Relaxed structures from a DFT study of the reaction (CH3)2NNH2* → N(CH3)2* + NH2* on Rh(111) precovered with 6.0 N per nm²

They can include metastable forms and reference structures, such as a clean host or a free molecule. Learned potentials proposed many of the starting structures, and made any amorphous part.

A slab (N6Rh64), relaxed in rev-vdW-DF2 with the first 32 atoms held:
70
Lattice="10.7803 0 0 -5.3901 9.336 0 0 0 25" pbc="T T F"
Rh 0 1.556 6
Rh 2.695 1.556 6
Rh 5.39 1.556 6
Rh 8.085 1.556 6
Rh -1.347 3.89 6
Rh 1.347 3.89 6
Rh 4.043 3.89 6
Rh 6.738 3.89 6
Rh -2.695 6.224 6
Rh 0 6.224 6
Rh 2.695 6.224 6
Rh 5.39 6.224 6
Rh -4.043 8.558 6
Rh -1.348 8.558 6
Rh 1.348 8.558 6
Rh 4.043 8.558 6
Rh 1.347 0.778 8.2
Rh 4.043 0.778 8.2
Rh 6.738 0.778 8.2
Rh 9.433 0.778 8.2
Rh 0 3.112 8.2
Rh 2.695 3.112 8.2
Rh 5.39 3.112 8.2
Rh 8.085 3.112 8.2
Rh -1.347 5.446 8.2
Rh 1.347 5.446 8.2
Rh 4.043 5.446 8.2
Rh 6.738 5.446 8.2
Rh -2.695 7.78 8.2
Rh 0 7.78 8.2
Rh 2.695 7.78 8.2
Rh 5.39 7.78 8.2
Rh 8.079 0.013 10.344
Rh 10.774 0.002 10.338
Rh -0.005 4.667 10.325
Rh 2.688 4.673 10.348
Rh -4.039 7.007 10.324
Rh 5.396 0.01 10.373
Rh 1.339 2.325 10.374
Rh 4.042 2.332 10.367
Rh 6.739 2.33 10.35
Rh 9.43 2.321 10.407
Rh -2.679 4.663 10.383
Rh 5.404 4.661 10.361
Rh -1.353 7.002 10.369
Rh 1.359 6.997 10.375
Rh 4.059 7.03 10.38
Rh -2.705 9.327 10.373
Rh 4.003 3.969 12.522
Rh 2.734 6.214 12.517
Rh 0.036 1.581 12.6
Rh -1.327 3.882 12.605
Rh 1.416 3.865 12.615
Rh 6.742 3.94 12.591
Rh -2.657 6.219 12.591
Rh 5.364 6.177 12.617
Rh 0.003 6.276 12.619
Rh 1.329 8.498 12.608
Rh -1.32 8.562 12.644
Rh 2.725 1.57 12.654
Rh 8.037 1.565 12.733
Rh -4.04 8.527 12.686
Rh 4.045 8.569 12.704
Rh 5.341 1.596 12.823
N 0.045 4.674 13.648
N 0.053 0.13 13.75
N 6.746 6.834 13.707
N 3.948 0.712 13.82
N 6.704 2.52 13.782
N 2.578 9.225 13.759
